Relaxed structures from a DFT study of SiH3 adsorbed on bare RuAl(110)

They can include metastable forms and reference structures, such as a clean host or a free molecule. Learned potentials proposed many of the starting structures, and made any amorphous part.

A slab (Al32H3Ru32Si), relaxed in r2SCAN+rVV10 with the first 32 atoms held:
68
Lattice="11.9071 0 0 -5.9535 8.4196 0 0 0 23" pbc="T T F"
Al 1.488 0 5
Al 4.465 0 5
Al 7.442 0 5
Al 10.419 0 5
Ru 0 2.105 5
Ru 2.977 2.105 5
Ru 5.954 2.105 5
Ru 8.93 2.105 5
Al -1.488 4.21 5
Al 1.488 4.21 5
Al 4.465 4.21 5
Al 7.442 4.21 5
Ru -2.977 6.315 5
Ru 0 6.315 5
Ru 2.977 6.315 5
Ru 5.954 6.315 5
Ru 0 0 7.105
Ru 2.977 0 7.105
Ru 5.954 0 7.105
Ru 8.93 0 7.105
Al -1.488 2.105 7.105
Al 1.488 2.105 7.105
Al 4.465 2.105 7.105
Al 7.442 2.105 7.105
Ru -2.977 4.21 7.105
Ru 0 4.21 7.105
Ru 2.977 4.21 7.105
Ru 5.954 4.21 7.105
Al -4.465 6.315 7.105
Al -1.488 6.315 7.105
Al 1.488 6.315 7.105
Al 4.465 6.315 7.105
Al 1.474 4.211 9.148
Al 4.465 0 9.177
Al 7.441 0.009 9.191
Al 10.421 0.002 9.18
Ru 0.005 2.1 9.191
Ru 2.971 2.105 9.195
Ru 5.95 2.119 9.202
Ru 8.934 2.108 9.196
Al -1.481 4.21 9.203
Al 4.448 4.211 9.226
Al 7.458 4.21 9.194
Ru -2.973 6.313 9.194
Ru 0.004 6.321 9.191
Ru 2.971 6.317 9.196
Ru 5.952 6.301 9.203
Al -4.465 8.411 9.191
Ru 5.929 0.008 11.275
Ru 8.952 0.02 11.276
Al 1.495 2.047 11.3
Al -1.462 2.138 11.292
Al 4.446 2.124 11.264
Al 7.439 2.1 11.303
Ru -2.96 4.205 11.293
Ru 0.099 4.205 11.283
Al -4.462 6.313 11.302
Al -1.464 6.272 11.289
Al 4.448 6.299 11.266
Al 1.49 6.372 11.301
Ru -2.952 8.397 11.28
Ru 5.937 8.409 11.278
Ru 2.91 4.213 11.371
Ru 5.986 4.207 11.411
H 6.282 4.19 13.051
Si 4.434 4.215 13.242
H 4.353 3.047 14.174
H 4.378 5.386 14.172

A slab (Al32H3Ru32Si), relaxed in r2SCAN+rVV10 with the first 32 atoms held:
68
Lattice="11.9071 0 0 -5.9535 8.4196 0 0 0 23" pbc="T T F"
Al 1.488 0 5
Al 4.465 0 5
Al 7.442 0 5
Al 10.419 0 5
Ru 0 2.105 5
Ru 2.977 2.105 5
Ru 5.954 2.105 5
Ru 8.93 2.105 5
Al -1.488 4.21 5
Al 1.488 4.21 5
Al 4.465 4.21 5
Al 7.442 4.21 5
Ru -2.977 6.315 5
Ru 0 6.315 5
Ru 2.977 6.315 5
Ru 5.954 6.315 5
Ru 0 0 7.105
Ru 2.977 0 7.105
Ru 5.954 0 7.105
Ru 8.93 0 7.105
Al -1.488 2.105 7.105
Al 1.488 2.105 7.105
Al 4.465 2.105 7.105
Al 7.442 2.105 7.105
Ru -2.977 4.21 7.105
Ru 0 4.21 7.105
Ru 2.977 4.21 7.105
Ru 5.954 4.21 7.105
Al -4.465 6.315 7.105
Al -1.488 6.315 7.105
Al 1.488 6.315 7.105
Al 4.465 6.315 7.105
Al -4.451 8.418 9.148
Al 7.425 0 9.194
Ru 0.007 2.105 9.195
Ru 2.973 2.109 9.191
Ru 5.949 2.102 9.195
Ru 8.934 2.091 9.202
Al -1.488 4.21 9.178
Al 1.489 4.218 9.191
Al 4.464 4.208 9.179
Al 7.442 4.2 9.191
Ru -2.981 6.308 9.191
Ru -0.003 6.316 9.194
Ru 2.979 6.329 9.203
Ru 5.959 6.312 9.197
Al -1.496 8.419 9.203
Al 4.483 8.419 9.226
Ru 2.878 0.003 11.283
Ru 5.937 0.003 11.293
Al -1.468 2.085 11.264
Al 4.439 2.07 11.292
Al 7.443 2.109 11.303
Al 1.482 2.16 11.3
Ru -2.953 4.2 11.274
Ru -0.023 4.232 11.28
Ru 2.994 4.218 11.277
Ru 5.931 4.19 11.276
Al 1.487 6.315 11.303
Al 4.482 6.33 11.267
Al 7.441 6.257 11.301
Al -1.513 6.354 11.29
Ru 8.898 0.002 11.411
Ru -5.887 8.415 11.37
H 8.593 0.015 13.05
Si 4.493 8.414 13.24
H 10.53 1.161 14.173
H 4.553 7.242 14.169

A slab (Al32H3Ru32Si), relaxed in r2SCAN+rVV10 with the first 32 atoms held:
68
Lattice="11.9071 0 0 -5.9535 8.4196 0 0 0 23" pbc="T T F"
Al 1.488 0 5
Al 4.465 0 5
Al 7.442 0 5
Al 10.419 0 5
Ru 0 2.105 5
Ru 2.977 2.105 5
Ru 5.954 2.105 5
Ru 8.93 2.105 5
Al -1.488 4.21 5
Al 1.488 4.21 5
Al 4.465 4.21 5
Al 7.442 4.21 5
Ru -2.977 6.315 5
Ru 0 6.315 5
Ru 2.977 6.315 5
Ru 5.954 6.315 5
Ru 0 0 7.105
Ru 2.977 0 7.105
Ru 5.954 0 7.105
Ru 8.93 0 7.105
Al -1.488 2.105 7.105
Al 1.488 2.105 7.105
Al 4.465 2.105 7.105
Al 7.442 2.105 7.105
Ru -2.977 4.21 7.105
Ru 0 4.21 7.105
Ru 2.977 4.21 7.105
Ru 5.954 4.21 7.105
Al -4.465 6.315 7.105
Al -1.488 6.315 7.105
Al 1.488 6.315 7.105
Al 4.465 6.315 7.105
Al 1.487 0.003 9.185
Al 4.465 0 9.189
Al 10.419 0 9.188
Ru 0.002 2.102 9.187
Ru 2.974 2.099 9.186
Ru 5.956 2.109 9.202
Ru 8.929 2.108 9.203
Al -1.463 4.212 9.181
Al 1.489 4.21 9.194
Al 4.44 4.208 9.181
Al 7.442 4.21 9.215
Ru -2.979 6.311 9.203
Ru 0.003 6.321 9.186
Ru 2.975 6.318 9.187
Ru 5.955 6.312 9.203
Al 1.49 8.417 9.186
Ru 0.01 0.016 11.281
Ru 2.965 0.016 11.277
Al 1.489 2.124 11.283
Al 4.463 2.085 11.278
Al 7.441 2.094 11.287
Al 10.42 2.081 11.277
Ru 0.006 4.207 11.331
Ru 2.971 4.213 11.33
Al -4.464 6.327 11.287
Al -1.486 6.335 11.278
Al 1.488 6.296 11.284
Al 4.464 6.34 11.277
Ru 0.012 8.404 11.277
Ru 2.967 8.404 11.281
Ru -2.944 4.207 11.405
Ru 5.92 4.213 11.405
H -1.505 3.975 12.381
H 4.482 4.451 12.381
Si 7.442 4.21 13.084
H 7.441 4.21 14.581

A slab (Al32H3Ru32Si), relaxed in r2SCAN+rVV10 with the first 32 atoms held:
68
Lattice="11.9071 0 0 -5.9535 8.4196 0 0 0 23" pbc="T T F"
Al 1.488 0 5
Al 4.465 0 5
Al 7.442 0 5
Al 10.419 0 5
Ru 0 2.105 5
Ru 2.977 2.105 5
Ru 5.954 2.105 5
Ru 8.93 2.105 5
Al -1.488 4.21 5
Al 1.488 4.21 5
Al 4.465 4.21 5
Al 7.442 4.21 5
Ru -2.977 6.315 5
Ru 0 6.315 5
Ru 2.977 6.315 5
Ru 5.954 6.315 5
Ru 0 0 7.105
Ru 2.977 0 7.105
Ru 5.954 0 7.105
Ru 8.93 0 7.105
Al -1.488 2.105 7.105
Al 1.488 2.105 7.105
Al 4.465 2.105 7.105
Al 7.442 2.105 7.105
Ru -2.977 4.21 7.105
Ru 0 4.21 7.105
Ru 2.977 4.21 7.105
Ru 5.954 4.21 7.105
Al -4.465 6.315 7.105
Al -1.488 6.315 7.105
Al 1.488 6.315 7.105
Al 4.465 6.315 7.105
Al 10.417 0.003 9.186
Ru -0.003 2.099 9.189
Ru 2.978 2.107 9.204
Ru 5.953 2.107 9.204
Ru 8.933 2.101 9.189
Al -1.488 4.207 9.195
Al 1.463 4.209 9.181
Al 4.465 4.206 9.216
Al 7.467 4.211 9.181
Ru -2.974 6.32 9.183
Ru -0.001 6.318 9.184
Ru 2.979 6.31 9.202
Ru 5.951 6.31 9.201
Al -4.466 8.417 9.189
Al -1.487 8.417 9.185
Al 1.49 8.418 9.188
Ru 8.938 0.012 11.281
Ru 11.894 0.013 11.279
Al -1.489 2.12 11.288
Al 1.486 2.076 11.28
Al 4.467 2.091 11.285
Al 7.445 2.079 11.28
Ru -2.97 4.212 11.331
Ru -0.007 4.211 11.331
Al -4.463 6.335 11.274
Al -1.488 6.294 11.277
Al 1.487 6.332 11.275
Al 4.465 6.323 11.288
Ru -2.963 8.401 11.278
Ru -0.008 8.402 11.278
Ru 2.944 4.21 11.403
Ru 5.987 4.21 11.404
H 1.503 3.921 12.368
H 7.426 3.915 12.369
Si 4.465 4.206 13.083
H 4.466 4.161 14.579

A slab (Al32H3Ru32Si), relaxed in rev-vdW-DF2 with the first 32 atoms held:
68
Lattice="11.9714 0 0 -5.9857 8.465 0 0 0 23.1242" pbc="T T F"
Al 1.496 0 5.027
Al 4.489 0 5.027
Al 7.482 0 5.027
Al 10.475 0 5.027
Ru 0 2.116 5.027
Ru 2.993 2.116 5.027
Ru 5.986 2.116 5.027
Ru 8.978 2.116 5.027
Al -1.496 4.233 5.027
Al 1.496 4.233 5.027
Al 4.489 4.233 5.027
Al 7.482 4.233 5.027
Ru -2.993 6.349 5.027
Ru 0 6.349 5.027
Ru 2.993 6.349 5.027
Ru 5.986 6.349 5.027
Ru 0 0 7.143
Ru 2.993 0 7.143
Ru 5.986 0 7.143
Ru 8.978 0 7.143
Al -1.496 2.116 7.143
Al 1.496 2.116 7.143
Al 4.489 2.116 7.143
Al 7.482 2.116 7.143
Ru -2.993 4.233 7.143
Ru 0 4.233 7.143
Ru 2.993 4.233 7.143
Ru 5.986 4.233 7.143
Al -4.489 6.349 7.143
Al -1.496 6.349 7.143
Al 1.496 6.349 7.143
Al 4.489 6.349 7.143
Al 4.504 0.007 9.225
Al 7.466 0.008 9.217
Al -1.486 4.209 9.222
Al 1.487 4.21 9.228
Ru -2.956 6.346 9.206
Ru 0 6.342 9.237
Ru 5.986 6.342 9.248
Ru 2.956 6.35 9.206
Ru 0 2.08 9.263
Ru 2.996 2.11 9.253
Ru 5.985 2.133 9.253
Ru 8.975 2.109 9.255
Al 4.481 4.237 9.255
Al 7.49 4.237 9.257
Al -4.487 8.452 9.259
Al 4.488 8.453 9.259
Ru 3.076 0.05 11.323
Ru 5.997 0.039 11.333
Ru 8.88 0.053 11.321
Ru -2.919 4.205 11.332
Ru -0.01 4.212 11.328
Ru 2.935 4.206 11.334
Al -4.308 6.368 11.266
Al 4.307 6.378 11.266
Al 1.458 2.046 11.393
Al 10.515 2.032 11.392
Al 4.541 2.218 11.381
Al 7.428 2.235 11.379
Ru 5.981 4.46 11.441
Al 1.466 6.341 11.367
Al -1.465 6.362 11.368
Ru 5.988 8.321 11.494
H 5.991 8.063 13.183
Si 5.984 6.287 13.268
H 4.794 6.258 14.185
H 7.173 6.254 14.187

A slab (Al32H3Ru32Si), relaxed in vdW-DF2 with the first 32 atoms held:
68
Lattice="12.2309 0 0 -6.1155 8.6486 0 0 0 23.6256" pbc="T T F"
Al 1.528 0 5.136
Al 4.586 0 5.136
Al 7.644 0 5.136
Al 10.702 0 5.136
Ru 0 2.162 5.136
Ru 3.058 2.162 5.136
Ru 6.116 2.162 5.136
Ru 9.173 2.162 5.136
Al -1.529 4.324 5.136
Al 1.529 4.324 5.136
Al 4.586 4.324 5.136
Al 7.644 4.324 5.136
Ru -3.058 6.487 5.136
Ru 0 6.487 5.136
Ru 3.058 6.487 5.136
Ru 6.116 6.487 5.136
Ru 0 0 7.298
Ru 3.058 0 7.298
Ru 6.116 0 7.298
Ru 9.173 0 7.298
Al -1.528 2.162 7.298
Al 1.529 2.162 7.298
Al 4.586 2.162 7.298
Al 7.644 2.162 7.298
Ru -3.058 4.324 7.298
Ru 0 4.324 7.298
Ru 3.058 4.324 7.298
Ru 6.116 4.324 7.298
Al -4.586 6.487 7.298
Al -1.528 6.487 7.298
Al 1.529 6.487 7.298
Al 4.586 6.487 7.298
Al 4.6 0.01 9.426
Al 7.63 0.011 9.419
Ru 3.061 2.16 9.447
Ru 9.17 2.16 9.449
Al -1.516 4.303 9.42
Al 1.517 4.304 9.426
Ru -3.023 6.484 9.403
Ru 0 6.483 9.438
Ru 3.024 6.488 9.403
Ru 6.115 6.493 9.437
Ru 0.001 2.124 9.461
Ru 6.115 2.186 9.459
Al 4.586 4.333 9.456
Al 7.644 4.333 9.457
Al -4.586 8.641 9.461
Al 4.587 8.641 9.462
Al -4.422 6.491 11.493
Al 4.421 6.5 11.493
Ru 3.126 0.039 11.572
Ru 6.128 0.031 11.584
Ru 9.088 0.04 11.571
Al 1.49 2.089 11.627
Al 10.743 2.072 11.624
Al 4.634 2.254 11.622
Al 7.594 2.273 11.618
Ru -2.984 4.29 11.575
Ru -0.012 4.301 11.581
Ru 3.002 4.29 11.576
Al -1.504 6.499 11.612
Al 1.504 6.473 11.612
Ru 6.113 4.548 11.729
Ru 6.117 8.513 11.741
H 6.117 7.881 13.444
Si 6.115 6.212 13.663
H 4.928 6.217 14.566
H 7.302 6.216 14.566

A slab (Al32H3Ru32Si), relaxed in RPBE with the first 32 atoms held:
68
Lattice="12.0857 0 0 -6.0428 8.5458 0 0 0 23.345" pbc="T T F"
Al 1.51 0 5.075
Al 4.532 0 5.075
Al 7.554 0 5.075
Al 10.575 0 5.075
Ru 0 2.137 5.075
Ru 3.022 2.137 5.075
Ru 6.043 2.137 5.075
Ru 9.064 2.137 5.075
Al -1.51 4.273 5.075
Al 1.51 4.273 5.075
Al 4.532 4.273 5.075
Al 7.554 4.273 5.075
Ru -3.022 6.41 5.075
Ru 0 6.41 5.075
Ru 3.022 6.41 5.075
Ru 6.043 6.41 5.075
Ru 0 0 7.212
Ru 3.022 0 7.212
Ru 6.043 0 7.212
Ru 9.064 0 7.212
Al -1.51 2.137 7.212
Al 1.51 2.137 7.212
Al 4.532 2.137 7.212
Al 7.554 2.137 7.212
Ru -3.022 4.273 7.212
Ru 0 4.273 7.212
Ru 3.022 4.273 7.212
Ru 6.043 4.273 7.212
Al -4.532 6.41 7.212
Al -1.51 6.41 7.212
Al 1.51 6.41 7.212
Al 4.532 6.41 7.212
Al 4.547 0.007 9.32
Al 7.537 0.008 9.313
Ru 0 2.101 9.343
Ru 3.025 2.131 9.337
Ru 9.06 2.13 9.338
Ru 6.042 2.153 9.331
Al -1.5 4.25 9.318
Al 1.501 4.252 9.323
Al 4.525 4.28 9.349
Ru -2.987 6.407 9.291
Ru 0 6.403 9.317
Ru 2.987 6.411 9.291
Ru 6.043 6.404 9.335
Al 7.561 4.279 9.351
Al -4.529 8.534 9.352
Al 4.53 8.535 9.352
Ru 3.099 0.049 11.439
Ru 8.97 0.053 11.437
Ru -2.951 4.246 11.448
Ru 2.969 4.247 11.448
Ru -0.011 4.255 11.446
Al -4.36 6.428 11.366
Al -1.481 6.423 11.45
Al 1.482 6.402 11.449
Al 4.36 6.439 11.365
Ru 6.055 0.037 11.451
Al 1.474 2.072 11.478
Al 10.614 2.057 11.475
Al 4.583 2.232 11.463
Al 7.499 2.25 11.46
Ru 6.038 4.502 11.564
Ru 6.045 8.407 11.62
H 6.047 8.157 13.314
Si 6.043 6.386 13.387
H 4.86 6.336 14.317
H 7.229 6.334 14.315

A slab (Al32H3Ru32Si), relaxed in rev-vdW-DF2 with the first 32 atoms held:
68
Lattice="11.9714 0 0 -5.9857 8.465 0 0 0 23.1242" pbc="T T F"
Al 1.496 0 5.027
Al 4.489 0 5.027
Al 7.482 0 5.027
Al 10.475 0 5.027
Ru 0 2.116 5.027
Ru 2.993 2.116 5.027
Ru 5.986 2.116 5.027
Ru 8.978 2.116 5.027
Al -1.496 4.233 5.027
Al 1.496 4.233 5.027
Al 4.489 4.233 5.027
Al 7.482 4.233 5.027
Ru -2.993 6.349 5.027
Ru 0 6.349 5.027
Ru 2.993 6.349 5.027
Ru 5.986 6.349 5.027
Ru 0 0 7.143
Ru 2.993 0 7.143
Ru 5.986 0 7.143
Ru 8.978 0 7.143
Al -1.496 2.116 7.143
Al 1.496 2.116 7.143
Al 4.489 2.116 7.143
Al 7.482 2.116 7.143
Ru -2.993 4.233 7.143
Ru 0 4.233 7.143
Ru 2.993 4.233 7.143
Ru 5.986 4.233 7.143
Al -4.489 6.349 7.143
Al -1.496 6.349 7.143
Al 1.496 6.349 7.143
Al 4.489 6.349 7.143
Al 10.473 0.001 9.225
Ru -0.004 2.111 9.238
Ru 8.982 2.114 9.238
Al -1.496 4.23 9.242
Al 1.476 4.231 9.229
Al 7.503 4.233 9.23
Ru 2.995 6.34 9.248
Ru 5.983 6.34 9.248
Ru -2.989 6.351 9.233
Ru -0.002 6.35 9.233
Al -4.49 8.462 9.23
Al -1.495 8.462 9.224
Al 1.498 8.463 9.23
Ru 2.994 2.121 9.251
Ru 5.985 2.122 9.251
Al 4.49 4.229 9.268
Ru 8.991 0.015 11.319
Ru 11.954 0.016 11.316
Ru -2.975 8.442 11.316
Ru -0.012 8.444 11.317
Al -1.498 2.141 11.38
Al 1.5 2.077 11.36
Al 4.491 2.092 11.355
Al 7.479 2.081 11.36
Ru 0.007 4.232 11.374
Ru 8.972 4.235 11.373
Al -1.494 6.318 11.369
Al -4.493 6.377 11.357
Al 1.5 6.374 11.358
Al 4.488 6.364 11.357
Ru 2.958 4.232 11.46
Ru 6.019 4.233 11.462
H 1.516 4 12.455
H 7.465 3.984 12.451
Si 4.487 4.223 13.155
H 4.485 4.176 14.661

A slab (Al32H3Ru32Si), relaxed in vdW-DF2 with the first 32 atoms held:
68
Lattice="12.2309 0 0 -6.1155 8.6486 0 0 0 23.6256" pbc="T T F"
Al 1.528 0 5.136
Al 4.586 0 5.136
Al 7.644 0 5.136
Al 10.702 0 5.136
Ru 0 2.162 5.136
Ru 3.058 2.162 5.136
Ru 6.116 2.162 5.136
Ru 9.173 2.162 5.136
Al -1.529 4.324 5.136
Al 1.529 4.324 5.136
Al 4.586 4.324 5.136
Al 7.644 4.324 5.136
Ru -3.058 6.487 5.136
Ru 0 6.487 5.136
Ru 3.058 6.487 5.136
Ru 6.116 6.487 5.136
Ru 0 0 7.298
Ru 3.058 0 7.298
Ru 6.116 0 7.298
Ru 9.173 0 7.298
Al -1.528 2.162 7.298
Al 1.529 2.162 7.298
Al 4.586 2.162 7.298
Al 7.644 2.162 7.298
Ru -3.058 4.324 7.298
Ru 0 4.324 7.298
Ru 3.058 4.324 7.298
Ru 6.116 4.324 7.298
Al -4.586 6.487 7.298
Al -1.528 6.487 7.298
Al 1.529 6.487 7.298
Al 4.586 6.487 7.298
Al 10.701 0.001 9.425
Ru -0.003 2.159 9.436
Ru 9.176 2.161 9.436
Al -1.529 4.319 9.445
Al 1.504 4.323 9.425
Al 7.67 4.325 9.425
Ru -3.054 6.487 9.427
Ru -0.002 6.485 9.428
Ru 3.061 6.471 9.446
Ru 6.113 6.471 9.445
Al -4.588 8.642 9.429
Al -1.527 8.645 9.424
Al 1.531 8.643 9.429
Ru 3.059 2.172 9.451
Ru 6.115 2.173 9.451
Al 4.587 4.318 9.482
Ru 9.188 0.012 11.57
Ru 12.212 0.013 11.566
Al 1.531 2.105 11.589
Al 4.588 2.129 11.589
Al 7.645 2.11 11.59
Al -1.532 2.188 11.623
Ru 0.009 4.329 11.63
Ru 9.164 4.334 11.629
Al -4.59 6.522 11.59
Al -1.526 6.451 11.607
Al 1.532 6.518 11.591
Al 4.586 6.508 11.59
Ru -3.038 8.622 11.565
Ru -0.013 8.624 11.566
Ru 3.025 4.327 11.739
Ru 6.148 4.328 11.739
H 1.532 3.867 12.665
H 7.64 3.872 12.666
Si 4.586 4.313 13.45
H 4.585 4.246 14.949

A slab (Al32H3Ru32Si), relaxed in RPBE with the first 32 atoms held:
68
Lattice="12.0857 0 0 -6.0428 8.5458 0 0 0 23.345" pbc="T T F"
Al 1.51 0 5.075
Al 4.532 0 5.075
Al 7.554 0 5.075
Al 10.575 0 5.075
Ru 0 2.137 5.075
Ru 3.022 2.137 5.075
Ru 6.043 2.137 5.075
Ru 9.064 2.137 5.075
Al -1.51 4.273 5.075
Al 1.51 4.273 5.075
Al 4.532 4.273 5.075
Al 7.554 4.273 5.075
Ru -3.022 6.41 5.075
Ru 0 6.41 5.075
Ru 3.022 6.41 5.075
Ru 6.043 6.41 5.075
Ru 0 0 7.212
Ru 3.022 0 7.212
Ru 6.043 0 7.212
Ru 9.064 0 7.212
Al -1.51 2.137 7.212
Al 1.51 2.137 7.212
Al 4.532 2.137 7.212
Al 7.554 2.137 7.212
Ru -3.022 4.273 7.212
Ru 0 4.273 7.212
Ru 3.022 4.273 7.212
Ru 6.043 4.273 7.212
Al -4.532 6.41 7.212
Al -1.51 6.41 7.212
Al 1.51 6.41 7.212
Al 4.532 6.41 7.212
Al 10.574 0.002 9.321
Ru -0.003 2.131 9.321
Ru 3.023 2.141 9.335
Ru 6.041 2.141 9.335
Ru 9.067 2.133 9.32
Al -1.51 4.271 9.335
Al 1.487 4.272 9.319
Al 7.577 4.274 9.32
Ru -3.019 6.413 9.316
Ru -0.001 6.413 9.316
Ru 3.025 6.403 9.333
Ru 6.04 6.402 9.333
Al -4.533 8.544 9.325
Al -1.51 8.543 9.32
Al 1.512 8.544 9.325
Al 4.532 4.27 9.356
Ru 9.076 0.014 11.437
Ru 12.07 0.015 11.435
Al 1.513 2.103 11.446
Al 7.553 2.106 11.446
Al -4.534 6.435 11.443
Al -1.509 6.381 11.448
Al 1.512 6.433 11.443
Ru -3.005 8.526 11.433
Ru -0.011 8.527 11.434
Al 4.533 2.121 11.452
Al -1.512 2.16 11.459
Ru 0.007 4.273 11.492
Ru 9.058 4.275 11.491
Al 4.531 6.42 11.455
Ru 2.985 4.273 11.576
Ru 6.078 4.272 11.576
H 1.533 4.017 12.555
H 7.531 4.008 12.553
Si 4.531 4.268 13.271
H 4.531 4.224 14.781
